Relaxed structures from a DFT study of OH adsorbed on Mo(110) precovered with 10.7 F per nm²

They can include metastable forms and reference structures, such as a clean host or a free molecule. Learned potentials proposed many of the starting structures, and made any amorphous part.

A slab (F12HMo64O), relaxed in rev-vdW-DF2 with the first 32 atoms held:
78
Lattice="10.9074 0 0 -3.6358 10.2836 0 0 0 22.5" pbc="T T F"
Mo 0 0 6
Mo 2.727 0 6
Mo 5.454 0 6
Mo 8.181 0 6
Mo -0.909 2.571 6
Mo 1.818 2.571 6
Mo 4.545 2.571 6
Mo 7.272 2.571 6
Mo -1.818 5.142 6
Mo 0.909 5.142 6
Mo 3.636 5.142 6
Mo 6.363 5.142 6
Mo -2.727 7.713 6
Mo 0 7.713 6
Mo 2.727 7.713 6
Mo 5.454 7.713 6
Mo 0.909 1.285 8.226
Mo 3.636 1.285 8.226
Mo 6.363 1.285 8.226
Mo 9.089 1.285 8.226
Mo 0 3.856 8.226
Mo 2.727 3.856 8.226
Mo 5.454 3.856 8.226
Mo 8.181 3.856 8.226
Mo -0.909 6.427 8.226
Mo 1.818 6.427 8.226
Mo 4.545 6.427 8.226
Mo 7.272 6.427 8.226
Mo -1.818 8.998 8.226
Mo 0.909 8.998 8.226
Mo 3.636 8.998 8.226
Mo 6.363 8.998 8.226
Mo 0.02 0.008 10.447
Mo 0.937 5.138 10.428
Mo 6.349 5.145 10.443
Mo -0.879 10.273 10.425
Mo 4.553 10.278 10.415
Mo -0.903 2.556 10.487
Mo 1.816 2.588 10.466
Mo 4.549 2.564 10.492
Mo 7.277 2.556 10.481
Mo -1.808 5.145 10.45
Mo 3.66 5.131 10.505
Mo -2.723 7.708 10.496
Mo -0.008 7.731 10.456
Mo 2.74 7.71 10.481
Mo 5.478 7.701 10.497
Mo 1.833 10.28 10.479
Mo 8.158 3.817 12.536
Mo 1.051 1.12 12.607
Mo 3.605 1.347 12.604
Mo -0.81 6.257 12.604
Mo 1.785 6.501 12.588
Mo 6.285 8.981 12.57
Mo 6.604 1.166 12.652
Mo 9.199 1.201 12.7
Mo 2.667 3.759 12.689
Mo 0.039 3.923 12.688
Mo 5.538 3.93 12.724
Mo 4.646 6.378 12.663
Mo 0.842 8.886 12.704
Mo 3.642 9.047 12.659
Mo -1.793 9.064 12.678
Mo 7.358 6.26 12.772
F 4.921 0.482 14.009
F 9.432 3.095 14.045
F 7.615 8.248 14.033
F 6.709 2.842 14.134
F 4.051 3.003 14.104
F 3.053 5.642 14.053
F 2.228 8.209 14.146
F 4.894 8.234 14.149
O 5.849 5.548 14.193
F -0.238 0.956 14.259
F 1.283 3.614 14.31
F -2.031 6.107 14.297
F -0.546 8.774 14.309
H 5.682 5.63 15.155

A slab (F12HMo64O), relaxed in rev-vdW-DF2 with the first 32 atoms held:
78
Lattice="10.9074 0 0 -3.6358 10.2836 0 0 0 22.5" pbc="T T F"
Mo 0 0 6
Mo 2.727 0 6
Mo 5.454 0 6
Mo 8.181 0 6
Mo -0.909 2.571 6
Mo 1.818 2.571 6
Mo 4.545 2.571 6
Mo 7.272 2.571 6
Mo -1.818 5.142 6
Mo 0.909 5.142 6
Mo 3.636 5.142 6
Mo 6.363 5.142 6
Mo -2.727 7.713 6
Mo 0 7.713 6
Mo 2.727 7.713 6
Mo 5.454 7.713 6
Mo 0.909 1.285 8.226
Mo 3.636 1.285 8.226
Mo 6.363 1.285 8.226
Mo 9.089 1.285 8.226
Mo 0 3.856 8.226
Mo 2.727 3.856 8.226
Mo 5.454 3.856 8.226
Mo 8.181 3.856 8.226
Mo -0.909 6.427 8.226
Mo 1.818 6.427 8.226
Mo 4.545 6.427 8.226
Mo 7.272 6.427 8.226
Mo -1.818 8.998 8.226
Mo 0.909 8.998 8.226
Mo 3.636 8.998 8.226
Mo 6.363 8.998 8.226
Mo 7.283 2.535 10.446
Mo 1.827 2.569 10.409
Mo 6.368 5.126 10.421
Mo -0.015 7.699 10.437
Mo -0.915 10.278 10.424
Mo 4.557 10.271 10.422
Mo -0.901 2.566 10.478
Mo 4.553 2.562 10.499
Mo 0.893 5.129 10.461
Mo 3.656 5.125 10.471
Mo 9.092 5.13 10.533
Mo -2.709 7.711 10.529
Mo 2.738 7.697 10.49
Mo 5.448 7.685 10.457
Mo -3.625 10.262 10.505
Mo 1.823 10.268 10.481
Mo 1.009 1.294 12.575
Mo 3.647 1.351 12.58
Mo 5.557 3.829 12.647
Mo 2.701 3.894 12.63
Mo 8.161 3.862 12.629
Mo 7.217 6.41 12.632
Mo 1.829 6.512 12.595
Mo 0.859 9.047 12.59
Mo 3.726 8.969 12.612
Mo 6.329 9.103 12.645
Mo 6.608 1.197 12.683
Mo 9.086 1.265 12.7
Mo 0.218 3.748 12.683
Mo 4.733 6.254 12.678
Mo -0.739 6.482 12.781
Mo -1.609 8.984 12.782
F 4.928 0.436 14.009
O 8.514 5.488 13.962
F 9.392 2.924 14.088
F 3.887 2.958 14.08
F 3.015 5.551 14.071
F 4.691 7.845 14.145
F 7.404 7.994 14.064
F 2.088 8.158 14.054
F 6.495 2.743 14.236
F 1.583 0.141 14.27
F 9.775 0.147 14.303
F 0.142 5.153 14.274
F -0.954 7.764 14.428
H 8.583 5.495 14.938

A slab (F12HMo64O), relaxed in rev-vdW-DF2 with the first 32 atoms held:
78
Lattice="10.9074 0 0 -3.6358 10.2836 0 0 0 22.5" pbc="T T F"
Mo 0 0 6
Mo 2.727 0 6
Mo 5.454 0 6
Mo 8.181 0 6
Mo -0.909 2.571 6
Mo 1.818 2.571 6
Mo 4.545 2.571 6
Mo 7.272 2.571 6
Mo -1.818 5.142 6
Mo 0.909 5.142 6
Mo 3.636 5.142 6
Mo 6.363 5.142 6
Mo -2.727 7.713 6
Mo 0 7.713 6
Mo 2.727 7.713 6
Mo 5.454 7.713 6
Mo 0.909 1.285 8.226
Mo 3.636 1.285 8.226
Mo 6.363 1.285 8.226
Mo 9.089 1.285 8.226
Mo 0 3.856 8.226
Mo 2.727 3.856 8.226
Mo 5.454 3.856 8.226
Mo 8.181 3.856 8.226
Mo -0.909 6.427 8.226
Mo 1.818 6.427 8.226
Mo 4.545 6.427 8.226
Mo 7.272 6.427 8.226
Mo -1.818 8.998 8.226
Mo 0.909 8.998 8.226
Mo 3.636 8.998 8.226
Mo 6.363 8.998 8.226
Mo 1.814 2.581 10.425
Mo 4.552 2.572 10.447
Mo 7.283 2.57 10.443
Mo 0.019 7.705 10.404
Mo 2.74 7.73 10.436
Mo 5.49 7.709 10.42
Mo -0.003 0.01 10.488
Mo 9.992 2.566 10.465
Mo -1.809 5.135 10.511
Mo 0.931 5.129 10.533
Mo 3.64 5.131 10.51
Mo 6.363 5.14 10.474
Mo -2.711 7.71 10.459
Mo -0.893 10.281 10.471
Mo 1.831 10.271 10.492
Mo 4.559 10.282 10.477
Mo 0.904 1.251 12.609
Mo 3.552 1.313 12.559
Mo 8.18 3.832 12.608
Mo 4.539 6.44 12.591
Mo 1.753 6.451 12.603
Mo 3.794 8.849 12.611
Mo -1.604 8.874 12.577
Mo 9.01 1.213 12.692
Mo 6.378 1.336 12.68
Mo 0.139 3.694 12.665
Mo 5.546 3.676 12.692
Mo -0.912 6.517 12.709
Mo 7.334 6.525 12.714
Mo 1.045 8.948 12.671
Mo 6.311 8.959 12.711
Mo 2.741 3.695 12.793
O 5.855 5.494 13.924
F 4.839 0.509 14.028
F 2.091 0.258 14.067
F 10.373 0.371 14.085
F 9.449 3.051 14.099
F 8.592 5.545 14.118
F 3.12 5.751 14.05
F 2.477 8.646 14.243
F 7.627 0.989 14.306
F 4.227 3.409 14.331
F 0.418 6.171 14.254
F 1.385 3.634 14.385
F 7.024 7.889 14.354
H 5.784 5.552 14.899

A slab (F12HMo64O), relaxed in rev-vdW-DF2 with the first 32 atoms held:
78
Lattice="10.9074 0 0 -3.6358 10.2836 0 0 0 22.5" pbc="T T F"
Mo 0 0 6
Mo 2.727 0 6
Mo 5.454 0 6
Mo 8.181 0 6
Mo -0.909 2.571 6
Mo 1.818 2.571 6
Mo 4.545 2.571 6
Mo 7.272 2.571 6
Mo -1.818 5.142 6
Mo 0.909 5.142 6
Mo 3.636 5.142 6
Mo 6.363 5.142 6
Mo -2.727 7.713 6
Mo 0 7.713 6
Mo 2.727 7.713 6
Mo 5.454 7.713 6
Mo 0.909 1.285 8.226
Mo 3.636 1.285 8.226
Mo 6.363 1.285 8.226
Mo 9.089 1.285 8.226
Mo 0 3.856 8.226
Mo 2.727 3.856 8.226
Mo 5.454 3.856 8.226
Mo 8.181 3.856 8.226
Mo -0.909 6.427 8.226
Mo 1.818 6.427 8.226
Mo 4.545 6.427 8.226
Mo 7.272 6.427 8.226
Mo -1.818 8.998 8.226
Mo 0.909 8.998 8.226
Mo 3.636 8.998 8.226
Mo 6.363 8.998 8.226
Mo 7.258 2.56 10.445
Mo 0.9 5.16 10.441
Mo -2.693 7.697 10.431
Mo -0.894 10.264 10.435
Mo 4.558 10.263 10.433
Mo 5.449 0.003 10.463
Mo -0.888 2.559 10.49
Mo 1.818 2.559 10.469
Mo 4.561 2.554 10.482
Mo -1.8 5.137 10.484
Mo 3.653 5.138 10.489
Mo 6.358 5.165 10.463
Mo 0.026 7.692 10.505
Mo 2.737 7.708 10.495
Mo 5.475 7.699 10.478
Mo 7.269 10.28 10.454
Mo 8.179 3.817 12.469
Mo 2.727 3.9 12.521
Mo 6.55 1.218 12.648
Mo 9.016 1.265 12.636
Mo -1.856 9.01 12.554
Mo 3.616 9.046 12.621
Mo 1.092 1.19 12.677
Mo 3.592 1.243 12.664
Mo 0.117 3.843 12.726
Mo 5.609 3.762 12.732
Mo -0.918 6.295 12.717
Mo 1.809 6.316 12.72
Mo 4.588 6.335 12.673
Mo 7.296 6.481 12.722
Mo 6.53 8.878 12.651
Mo 1.012 9.1 12.679
F 3.82 2.947 14.046
F 9.357 3.004 14.031
F -0.6 8.168 14.002
F 10.153 0.301 14.089
O 5.903 5.495 14.08
F 2.172 8.051 14.09
F 4.895 8.242 14.099
F 3.178 5.681 14.211
F 4.379 0.211 14.282
F 6.298 2.473 14.31
F 0.93 2.573 14.253
F 0.372 5.613 14.259
F 8.593 6.113 14.315
H 5.809 5.583 15.05

A slab (F12HMo64O), relaxed in rev-vdW-DF2 with the first 32 atoms held:
78
Lattice="10.9074 0 0 -3.6358 10.2836 0 0 0 22.5" pbc="T T F"
Mo 0 0 6
Mo 2.727 0 6
Mo 5.454 0 6
Mo 8.181 0 6
Mo -0.909 2.571 6
Mo 1.818 2.571 6
Mo 4.545 2.571 6
Mo 7.272 2.571 6
Mo -1.818 5.142 6
Mo 0.909 5.142 6
Mo 3.636 5.142 6
Mo 6.363 5.142 6
Mo -2.727 7.713 6
Mo 0 7.713 6
Mo 2.727 7.713 6
Mo 5.454 7.713 6
Mo 0.909 1.285 8.226
Mo 3.636 1.285 8.226
Mo 6.363 1.285 8.226
Mo 9.089 1.285 8.226
Mo 0 3.856 8.226
Mo 2.727 3.856 8.226
Mo 5.454 3.856 8.226
Mo 8.181 3.856 8.226
Mo -0.909 6.427 8.226
Mo 1.818 6.427 8.226
Mo 4.545 6.427 8.226
Mo 7.272 6.427 8.226
Mo -1.818 8.998 8.226
Mo 0.909 8.998 8.226
Mo 3.636 8.998 8.226
Mo 6.363 8.998 8.226
Mo 9.981 2.562 10.442
Mo 3.653 5.132 10.413
Mo 9.074 5.14 10.418
Mo -2.715 7.718 10.442
Mo -3.629 10.267 10.416
Mo 1.834 10.26 10.426
Mo 2.729 0.001 10.463
Mo 8.167 0.002 10.472
Mo 4.547 2.544 10.46
Mo 1.834 2.558 10.489
Mo 7.268 2.572 10.515
Mo 0.93 5.127 10.469
Mo 0.004 7.708 10.468
Mo 2.746 7.699 10.49
Mo 5.477 7.708 10.5
Mo 6.385 5.134 10.56
Mo 0.865 1.248 12.611
Mo 9.27 1.242 12.623
Mo 2.804 3.788 12.642
Mo 5.414 3.891 12.619
Mo -0.07 3.955 12.563
Mo -0.853 6.453 12.58
Mo -1.804 9.003 12.645
Mo 0.876 8.986 12.611
Mo 6.322 9.028 12.63
Mo 3.835 1.158 12.675
Mo 6.282 1.223 12.695
Mo 2.051 6.253 12.661
Mo 4.483 6.363 12.718
Mo 7.51 6.404 12.698
Mo 3.729 9.084 12.704
Mo 8.367 3.873 12.81
F 1.11 2.961 13.997
F 2.114 8.03 14.036
F 2.005 0.348 14.118
F 6.495 2.825 14.061
F 0.399 5.621 14.094
F 4.897 8.003 14.118
F -0.578 8.09 14.103
F 7.553 8.186 14.136
F 3.618 2.603 14.224
F 6.995 0.13 14.314
F 8.979 2.411 14.312
F 5.164 5.212 14.283
O 7.886 5.191 14.364
H 8.461 5.363 15.132

A slab (F12Mo64), relaxed in rev-vdW-DF2 with the first 32 atoms held:
76
Lattice="10.9074 0 0 -3.6358 10.2836 0 0 0 22.5" pbc="T T F"
Mo 0 0 6
Mo 2.727 0 6
Mo 5.454 0 6
Mo 8.181 0 6
Mo -0.909 2.571 6
Mo 1.818 2.571 6
Mo 4.545 2.571 6
Mo 7.272 2.571 6
Mo -1.818 5.142 6
Mo 0.909 5.142 6
Mo 3.636 5.142 6
Mo 6.363 5.142 6
Mo -2.727 7.713 6
Mo 0 7.713 6
Mo 2.727 7.713 6
Mo 5.454 7.713 6
Mo 0.909 1.285 8.226
Mo 3.636 1.285 8.226
Mo 6.363 1.285 8.226
Mo 9.089 1.285 8.226
Mo 0 3.856 8.226
Mo 2.727 3.856 8.226
Mo 5.454 3.856 8.226
Mo 8.181 3.856 8.226
Mo -0.909 6.427 8.226
Mo 1.818 6.427 8.226
Mo 4.545 6.427 8.226
Mo 7.272 6.427 8.226
Mo -1.818 8.998 8.226
Mo 0.909 8.998 8.226
Mo 3.636 8.998 8.226
Mo 6.363 8.998 8.226
Mo 1.807 2.555 10.439
Mo 7.266 2.559 10.444
Mo 0.901 5.137 10.428
Mo 6.383 5.141 10.426
Mo -0.898 10.255 10.428
Mo 4.551 10.257 10.429
Mo 5.435 0.005 10.478
Mo -0.9 2.561 10.514
Mo 4.556 2.577 10.5
Mo -1.777 5.112 10.527
Mo 3.655 5.138 10.49
Mo -2.698 7.691 10.456
Mo 0.009 7.704 10.476
Mo 2.723 7.705 10.493
Mo 5.453 7.71 10.466
Mo 7.254 10.274 10.46
Mo 1.099 1.226 12.623
Mo 6.572 1.221 12.646
Mo 8.168 3.867 12.588
Mo 2.691 3.95 12.577
Mo 1.803 6.449 12.622
Mo 7.215 6.458 12.58
Mo -1.914 8.984 12.59
Mo 3.566 9.052 12.634
Mo 3.56 1.258 12.675
Mo 8.983 1.26 12.683
Mo 5.571 3.811 12.681
Mo 4.769 6.31 12.661
Mo -0.752 6.359 12.727
Mo 6.525 8.982 12.698
Mo 0.961 9.082 12.659
Mo 0.208 3.861 12.8
F 3.8 2.949 14.041
F 4.808 8.092 14.049
F 9.275 2.898 14.073
F 8.329 5.532 14.069
F 3.096 5.577 14.071
F -0.865 8.035 14.138
F 2.127 8.044 14.098
F 9.795 0.133 14.232
F 4.284 0.159 14.271
F 0.811 2.406 14.297
F 6.23 2.504 14.264
F -0.027 5.209 14.387
